Relaxed structures: Pnma SrGd2O4(001) on Fm-3m CaO(100)

1 cell of SrGd2O4(001) on 3 of CaO(100), with [010] along [011]; the film is strained by +1.1% and −1.8% in the plane and +0.8% along its normal. The learned potential PET-MAD placed the film on the substrate, for up to three pairs of terminations. DFT then relaxed up to 6 Å on each side of the interface, with the rest of the substrate held and the rest of the film rigid, and the same atoms of each slab alone.

The strained slab of Pnma SrGd2O4(001) alone (16 Gd, 32 O and 8 Sr atoms), relaxed in r2SCAN+rVV10:
56
Lattice="3.3892 0 0 0 10.1675 0 0 0 35.84" pbc="T T F"
O 2.045 3.68 6.497
O 0.35 6.861 7.031
Sr 2.045 1.49 7.257
Gd 0.35 4.67 7.44
Gd 2.045 8.088 7.618
O 0.35 9.783 7.73
O 0.35 2.487 8.757
O 2.045 5.218 9.158
O 2.045 8.301 9.794
Gd 2.045 3.202 10.225
Gd 0.351 9.894 10.207
Sr 0.351 6.465 10.638
O 2.045 1.02 11.037
O 0.351 3.787 11.517
O 0.351 8.954 12.262
O 2.045 6.175 12.712
Sr 0.351 1.451 13.06
Gd 0.351 4.779 13.509
Gd 2.046 8.319 13.545
O 2.046 3.291 13.932
O 2.047 0.197 14.616
O 0.349 7.871 15.141
O 0.35 4.777 15.824
Gd 2.046 3.288 16.248
Gd 0.351 9.915 16.21
Sr 2.045 6.619 16.697
O 0.352 1.892 17.042
O 2.046 9.279 17.494
O 2.046 4.197 18.299
O 0.352 6.977 18.754
Sr 2.046 1.533 19.097
Gd 2.046 8.373 19.546
Gd 0.351 4.831 19.582
O 0.352 9.861 19.97
O 0.351 2.786 20.652
O 2.048 5.279 21.178
O 2.047 8.375 21.86
Gd 2.046 3.236 22.248
Gd 0.352 9.863 22.285
Sr 0.352 6.532 22.734
O 2.046 1.091 23.08
O 0.351 3.873 23.531
O 0.351 8.954 24.336
O 2.044 6.117 24.759
Sr 0.35 1.367 25.189
Gd 0.35 4.811 25.559
Gd 2.046 8.3 25.567
O 2.045 3.272 25.982
O 2.044 0.119 26.611
O 0.351 7.614 27.007
O 0.347 4.723 28.03
Gd 2.046 3.052 28.128
Gd 0.353 9.776 28.307
Sr 2.045 6.613 28.504
O 0.351 1.815 28.612
O 2.048 8.825 29.24
